Relaxed structures: P6/mmm SrAg5(10-10) on Fdd2 Sr3P4(100)

4 cells of SrAg5(10-10) on 2 of Sr3P4(100), with [1-210] along [001]; the film is strained by +2.5% and −4.6% in the plane and +2.1% along its normal. The learned potential PET-MAD placed the film on the substrate, for up to three pairs of terminations. DFT then relaxed up to 6 Å on each side of the interface, with the rest of the substrate held and the rest of the film rigid, and the same atoms of each slab alone.

The interface (60 Ag, 56 P and 54 Sr atoms), relaxed in r2SCAN+rVV10:
170
Lattice="5.837 0 0 0 17.3558 0 0 0 53.76" pbc="T T F"
P 2.603 7.118 6.725
P 5.522 15.796 6.725
P 5.347 0.241 7.868
P 2.429 8.919 7.868
Sr 5.351 8.123 7.999
Sr 2.432 16.801 7.999
Sr 5.458 2.856 8.945
Sr 2.539 11.534 8.945
Sr 2.62 6.004 9.347
Sr 5.539 14.682 9.347
P 0.186 0.192 10.11
P 5.632 5.669 10.093
P 3.105 8.87 10.11
P 2.713 14.347 10.093
P 1.881 1.604 10.527
P 4.799 10.282 10.527
P 4.3 4.357 11.295
P 1.382 13.035 11.295
Sr 4.38 1.399 12.347
Sr 1.461 10.077 12.347
Sr 1.416 4.29 12.403
Sr 4.444 7.356 12.415
Sr 4.334 12.968 12.403
Sr 1.525 16.034 12.415
P 4.368 4.319 13.529
P 1.45 12.997 13.529
P 1.404 7.342 13.686
P 4.322 16.02 13.686
P 5.782 3.003 14.637
P 2.863 11.681 14.637
P 5.828 8.658 14.794
P 2.909 17.336 14.794
Sr 5.815 0 15.945
Sr 2.927 2.921 15.913
Sr 2.897 8.678 15.945
Sr 0.008 11.599 15.913
Sr 0.008 5.757 15.978
Sr 2.927 14.435 15.978
P 2.909 0.02 17.097
P 5.828 8.697 17.097
P 2.863 5.675 17.254
P 5.782 14.353 17.254
P 4.322 1.336 18.205
P 1.404 10.014 18.205
P 1.45 4.359 18.362
P 4.368 13.037 18.362
Sr 1.467 1.418 19.481
Sr 4.356 4.339 19.513
Sr 1.467 7.26 19.546
Sr 4.386 10.096 19.481
Sr 1.438 13.017 19.513
Sr 4.386 15.938 19.546
P 1.45 4.319 20.664
P 4.368 12.997 20.664
P 4.322 7.342 20.822
P 1.404 16.02 20.822
P 2.863 3.003 21.772
P 5.782 11.681 21.772
P 2.909 8.658 21.93
P 5.828 17.336 21.93
Sr 0.008 2.921 23.048
Sr 2.927 11.599 23.048
Sr 2.897 0 23.081
Sr 2.927 5.757 23.113
Sr 5.815 8.678 23.081
Sr 0.008 14.435 23.113
P 5.828 0.02 24.232
P 2.909 8.697 24.232
P 5.782 5.675 24.389
P 2.863 14.353 24.389
P 1.404 1.336 25.34
P 4.322 10.014 25.34
P 4.368 4.359 25.497
P 1.45 13.037 25.497
Sr 4.412 1.407 26.603
Sr 1.435 4.356 26.616
Sr 1.464 10.104 26.615
Sr 4.417 7.264 26.666
Sr 4.343 13.015 26.664
Sr 1.448 15.93 26.668
P 4.368 4.36 27.79
P 1.424 13.015 27.848
P 1.481 7.251 27.948
P 4.4 15.965 28.02
P 5.767 3.041 28.918
P 2.856 17.351 28.907
P 0.051 8.65 28.978
P 2.86 11.754 28.998
Sr 2.828 2.959 29.937
Sr 2.97 8.828 30.007
Sr 2.904 14.523 30.231
Sr 5.652 0.141 30.327
Sr 5.818 5.793 30.344
Sr 0.005 11.637 30.324
P 2.671 0.078 31.124
P 5.798 8.66 31.264
P 3.862 1.555 32.24
P 1.491 9.93 32.238
Ag 5.457 14.19 33.47
Ag 5.466 5.516 33.752
Sr 2.566 7.627 33.846
Ag 5.615 1.17 33.872
Ag 5.429 9.928 33.874
Sr 2.542 12.102 33.915
Sr 2.693 16.447 33.935
Sr 2.481 3.514 33.972
Ag 5.498 7.707 35.52
Ag 5.437 12.121 35.476
Ag 5.6 16.325 35.454
Ag 5.44 3.38 35.556
Ag 1.161 1.215 36.283
Ag 1.098 5.537 36.342
Ag 4.016 5.571 36.329
Ag 3.988 9.885 36.255
Ag 1.152 14.185 36.273
Ag 4.028 14.274 36.27
Ag 4.107 1.145 36.402
Ag 1.051 9.932 36.388
Ag 2.618 3.367 37.183
Ag 2.534 7.734 37.154
Ag 2.611 12.061 37.188
Ag 2.547 16.388 37.197
Ag 2.578 1.209 38.829
Sr 5.497 3.379 38.829
Ag 2.578 5.548 38.829
Sr 5.497 7.718 38.829
Ag 2.578 9.887 38.829
Sr 5.497 12.057 38.829
Ag 2.578 14.226 38.829
Sr 5.497 16.396 38.829
Ag 2.578 3.378 40.508
Ag 2.578 7.718 40.508
Ag 2.578 12.056 40.508
Ag 2.578 16.395 40.508
Ag 1.119 1.21 41.347
Ag 4.037 1.211 41.349
Ag 1.119 5.549 41.347
Ag 4.037 5.55 41.349
Ag 1.119 9.888 41.347
Ag 4.037 9.889 41.349
Ag 1.119 14.226 41.347
Ag 4.037 14.227 41.349
Ag 5.497 3.378 42.187
Ag 5.497 7.717 42.187
Ag 5.497 12.056 42.187
Ag 5.497 16.395 42.187
Ag 5.496 1.209 43.837
Sr 2.582 3.378 43.849
Ag 5.496 5.548 43.837
Sr 2.582 7.716 43.849
Ag 5.496 9.887 43.837
Sr 2.582 12.056 43.849
Ag 5.496 14.226 43.837
Sr 2.582 16.394 43.849
Ag 5.496 3.38 45.609
Ag 5.496 7.718 45.609
Ag 5.496 12.057 45.609
Ag 5.496 16.396 45.609
Ag 1.183 1.212 46.206
Ag 3.973 1.211 46.206
Ag 3.973 5.55 46.206
Ag 1.183 5.551 46.206
Ag 1.183 9.89 46.206
Ag 3.973 9.888 46.206
Ag 1.183 14.229 46.206
Ag 3.973 14.227 46.206
Ag 2.576 3.38 47.075
Ag 2.576 7.719 47.075
Ag 2.576 12.058 47.075
Ag 2.576 16.397 47.075

The strained slab of P6/mmm SrAg5(10-10) alone (60 Ag and 12 Sr atoms), relaxed in r2SCAN+rVV10:
72
Lattice="5.837 0 0 0 17.3558 0 0 0 26.88" pbc="T T F"
Ag 5.506 1.246 6.819
Ag 5.494 5.582 6.818
Ag 5.505 9.922 6.819
Ag 5.504 14.259 6.82
Sr 2.597 3.414 6.938
Sr 2.599 7.751 6.936
Sr 2.605 12.092 6.938
Sr 2.607 16.431 6.94
Ag 5.516 3.413 8.49
Ag 5.518 7.751 8.485
Ag 5.52 12.089 8.49
Ag 5.523 16.431 8.487
Ag 1.147 1.245 9.296
Ag 4.046 1.242 9.294
Ag 1.148 5.581 9.295
Ag 4.051 5.584 9.305
Ag 1.148 9.919 9.296
Ag 4.048 9.92 9.297
Ag 1.154 14.259 9.291
Ag 4.054 14.261 9.306
Ag 2.599 3.412 10.171
Ag 2.596 7.751 10.17
Ag 2.596 12.089 10.17
Ag 2.595 16.43 10.172
Ag 2.6 1.243 11.816
Sr 5.519 3.413 11.817
Ag 2.6 5.582 11.816
Sr 5.519 7.752 11.817
Ag 2.6 9.921 11.816
Sr 5.519 12.09 11.817
Ag 2.6 14.259 11.816
Sr 5.519 16.429 11.817
Ag 2.6 3.412 13.496
Ag 2.6 7.751 13.496
Ag 2.6 12.09 13.496
Ag 2.6 16.429 13.496
Ag 1.14 1.243 14.334
Ag 4.059 1.244 14.337
Ag 1.14 5.582 14.334
Ag 4.059 5.583 14.337
Ag 1.14 9.921 14.334
Ag 4.059 9.922 14.337
Ag 1.14 14.26 14.334
Ag 4.059 14.261 14.337
Ag 5.518 3.412 15.174
Ag 5.518 7.751 15.174
Ag 5.518 12.09 15.174
Ag 5.518 16.429 15.174
Ag 5.518 1.243 16.824
Sr 2.604 3.411 16.836
Ag 5.518 5.582 16.824
Sr 2.604 7.75 16.836
Ag 5.518 9.921 16.824
Sr 2.604 12.089 16.836
Ag 5.518 14.259 16.824
Sr 2.604 16.428 16.836
Ag 5.517 3.413 18.596
Ag 5.517 7.752 18.596
Ag 5.517 12.091 18.596
Ag 5.517 16.43 18.596
Ag 1.205 1.245 19.194
Ag 3.994 1.244 19.193
Ag 1.205 5.584 19.194
Ag 3.994 5.583 19.193
Ag 1.205 9.923 19.194
Ag 3.994 9.922 19.193
Ag 1.205 14.262 19.194
Ag 3.994 14.261 19.193
Ag 2.597 3.414 20.062
Ag 2.597 7.753 20.062
Ag 2.597 12.091 20.062
Ag 2.597 16.43 20.062

The interface (60 Ag, 56 P and 54 Sr atoms), relaxed in r2SCAN+rVV10:
170
Lattice="5.837 0 0 0 17.3558 0 0 0 53.76" pbc="T T F"
P 2.603 7.118 7.066
P 5.522 15.796 7.066
P 5.347 0.241 8.209
P 2.429 8.919 8.209
Sr 5.351 8.123 8.341
Sr 2.432 16.801 8.341
Sr 5.458 2.856 9.286
Sr 2.539 11.534 9.286
Sr 2.62 6.004 9.688
Sr 5.539 14.682 9.688
P 5.632 5.669 10.434
P 2.713 14.347 10.434
P 0.186 0.192 10.451
P 3.105 8.87 10.451
P 1.881 1.604 10.868
P 4.799 10.282 10.868
P 4.3 4.357 11.636
P 1.382 13.035 11.636
Sr 4.38 1.399 12.688
Sr 1.416 4.29 12.744
Sr 1.461 10.077 12.688
Sr 4.334 12.968 12.744
Sr 4.444 7.356 12.756
Sr 1.525 16.034 12.756
P 4.368 4.319 13.87
P 1.45 12.997 13.87
P 1.404 7.342 14.027
P 4.322 16.02 14.027
P 5.782 3.003 14.978
P 2.863 11.681 14.978
P 5.828 8.658 15.135
P 2.909 17.336 15.135
Sr 5.815 0 16.286
Sr 2.927 2.921 16.254
Sr 0.008 5.757 16.319
Sr 2.897 8.678 16.286
Sr 0.008 11.599 16.254
Sr 2.927 14.435 16.319
P 2.909 0.02 17.438
P 5.828 8.697 17.438
P 2.863 5.675 17.595
P 5.782 14.353 17.595
P 4.322 1.336 18.546
P 1.404 10.014 18.546
P 1.45 4.359 18.703
P 4.368 13.037 18.703
Sr 1.467 1.418 19.822
Sr 4.386 10.096 19.822
Sr 4.356 4.339 19.854
Sr 1.467 7.26 19.887
Sr 1.438 13.017 19.854
Sr 4.386 15.938 19.887
P 1.45 4.319 21.005
P 4.368 12.997 21.005
P 4.322 7.342 21.163
P 1.404 16.02 21.163
P 2.863 3.003 22.113
P 5.782 11.681 22.113
P 2.909 8.658 22.271
P 5.828 17.336 22.271
Sr 2.897 0 23.422
Sr 0.008 2.921 23.389
Sr 5.815 8.678 23.422
Sr 2.927 11.599 23.389
Sr 2.927 5.757 23.454
Sr 0.008 14.435 23.454
P 5.828 0.02 24.573
P 2.909 8.697 24.573
P 5.782 5.675 24.73
P 2.863 14.353 24.73
P 1.404 1.336 25.681
P 4.322 10.014 25.681
P 4.368 4.359 25.838
P 1.45 13.037 25.838
Sr 1.425 4.341 26.94
Sr 4.409 1.37 26.971
Sr 4.403 7.246 26.988
Sr 1.477 10.096 26.962
Sr 4.338 13.059 27.029
Sr 1.463 15.93 27.061
P 4.351 4.371 28.115
P 1.422 13.011 28.184
P 1.47 7.151 28.331
P 4.408 15.925 28.451
P 5.739 3.068 29.244
P 0.031 8.605 29.248
P 2.839 11.752 29.337
P 2.862 17.312 29.326
Sr 2.786 2.913 30.182
Sr 2.954 8.719 30.354
Sr 5.768 11.621 30.545
Sr 5.691 0.201 30.683
Sr 0.003 5.712 30.825
Sr 2.893 14.509 30.839
P 5.706 8.679 31.485
P 2.749 0.135 31.575
P 1.485 9.958 32.42
P 3.948 1.784 32.528
Ag 1.833 3.261 33.278
Ag 1.392 7.538 33.39
Ag 1.695 12.162 33.42
Ag 1.323 16.307 33.361
Ag 5.637 14.088 33.563
Ag 0.043 1.277 34.139
Ag 3.084 5.564 34.052
Ag 0.214 5.24 34.243
Ag 3.061 9.651 34.345
Ag 2.893 14.311 34.341
Ag 0.16 9.931 34.516
Ag 2.727 0.989 34.68
Ag 4.326 12.042 34.899
Ag 4.631 16.316 34.905
Ag 4.304 3.297 35.037
Ag 4.692 7.555 34.96
Ag 4.524 1.098 36.743
Sr 1.47 3.278 36.717
Ag 4.426 5.452 36.69
Sr 1.616 7.605 36.71
Ag 4.448 9.8 36.727
Sr 1.538 12.003 36.728
Ag 4.503 14.151 36.667
Sr 1.529 16.262 36.75
Ag 4.467 3.287 38.384
Ag 4.467 7.626 38.384
Ag 4.467 11.965 38.384
Ag 4.467 16.304 38.384
Ag 0.088 1.12 39.224
Ag 3.007 1.119 39.222
Ag 0.088 5.458 39.224
Ag 3.007 5.457 39.222
Ag 0.088 9.797 39.224
Ag 3.007 9.796 39.222
Ag 0.088 14.136 39.224
Ag 3.007 14.135 39.222
Ag 1.548 3.287 40.062
Ag 1.548 7.626 40.062
Ag 1.548 11.965 40.062
Ag 1.548 16.304 40.062
Ag 1.548 1.118 41.742
Sr 4.467 3.288 41.742
Ag 1.548 5.457 41.742
Sr 4.467 7.627 41.742
Ag 1.548 9.796 41.742
Sr 4.467 11.966 41.742
Ag 1.548 14.135 41.742
Sr 4.467 16.305 41.742
Ag 1.543 3.288 43.388
Ag 1.543 7.627 43.388
Ag 1.543 11.966 43.388
Ag 1.543 16.305 43.388
Ag 0.089 1.119 44.249
Ag 0.089 5.458 44.249
Ag 0.089 9.797 44.249
Ag 0.089 14.136 44.249
Ag 2.997 1.119 44.254
Ag 2.997 5.458 44.254
Ag 2.997 9.797 44.254
Ag 2.997 14.136 44.254
Ag 4.465 3.287 45.068
Ag 4.465 7.626 45.068
Ag 4.465 11.965 45.068
Ag 4.465 16.304 45.068
Sr 1.55 3.29 46.617
Sr 1.55 7.629 46.617
Sr 1.55 11.968 46.617
Sr 1.55 16.307 46.617
Ag 4.456 1.12 46.734
Ag 4.456 5.459 46.734
Ag 4.456 9.798 46.734
Ag 4.456 14.137 46.734

The strained slab of P6/mmm SrAg5(10-10) alone (60 Ag and 12 Sr atoms), relaxed in r2SCAN+rVV10:
72
Lattice="5.837 0 0 0 17.3558 0 0 0 26.88" pbc="T T F"
Ag 1.681 3.272 6.864
Ag 1.389 7.61 6.864
Ag 1.68 11.949 6.865
Ag 1.389 16.288 6.865
Ag 2.941 1.011 7.675
Ag 0.13 1.194 7.677
Ag 0.128 5.349 7.676
Ag 2.941 5.532 7.675
Ag 2.94 9.688 7.677
Ag 0.128 9.871 7.676
Ag 0.128 14.027 7.675
Ag 2.941 14.211 7.675
Ag 4.337 3.271 8.301
Ag 4.569 7.61 8.301
Ag 4.337 11.949 8.301
Ag 4.569 16.289 8.3
Sr 1.507 3.271 10.048
Sr 1.562 7.609 10.048
Sr 1.507 11.95 10.048
Sr 1.562 16.287 10.048
Ag 4.454 1.102 10.053
Ag 4.454 5.441 10.053
Ag 4.453 9.779 10.053
Ag 4.453 14.119 10.052
Ag 4.453 3.271 11.715
Ag 4.453 7.61 11.715
Ag 4.453 11.949 11.715
Ag 4.453 16.288 11.715
Ag 0.075 1.103 12.556
Ag 2.994 1.102 12.554
Ag 0.075 5.442 12.556
Ag 2.994 5.441 12.554
Ag 0.075 9.781 12.556
Ag 2.994 9.78 12.554
Ag 0.075 14.12 12.556
Ag 2.994 14.119 12.554
Ag 1.534 3.271 13.394
Ag 1.534 7.61 13.394
Ag 1.534 11.948 13.394
Ag 1.534 16.288 13.394
Ag 1.534 1.101 15.073
Sr 4.453 3.271 15.074
Ag 1.534 5.44 15.073
Sr 4.453 7.61 15.074
Ag 1.534 9.779 15.073
Sr 4.453 11.949 15.074
Ag 1.534 14.118 15.073
Sr 4.453 16.288 15.074
Ag 1.529 3.271 16.72
Ag 1.529 7.61 16.72
Ag 1.529 11.949 16.72
Ag 1.529 16.288 16.72
Ag 0.075 1.102 17.58
Ag 2.984 1.102 17.586
Ag 0.075 5.441 17.58
Ag 2.984 5.441 17.586
Ag 0.075 9.78 17.58
Ag 2.984 9.78 17.586
Ag 0.075 14.119 17.58
Ag 2.984 14.119 17.586
Ag 4.451 3.271 18.399
Ag 4.451 7.61 18.399
Ag 4.451 11.948 18.399
Ag 4.451 16.287 18.399
Sr 1.537 3.273 19.949
Sr 1.537 7.612 19.949
Sr 1.537 11.951 19.949
Sr 1.537 16.29 19.949
Ag 4.442 1.103 20.066
Ag 4.442 5.442 20.066
Ag 4.442 9.781 20.066
Ag 4.442 14.12 20.066
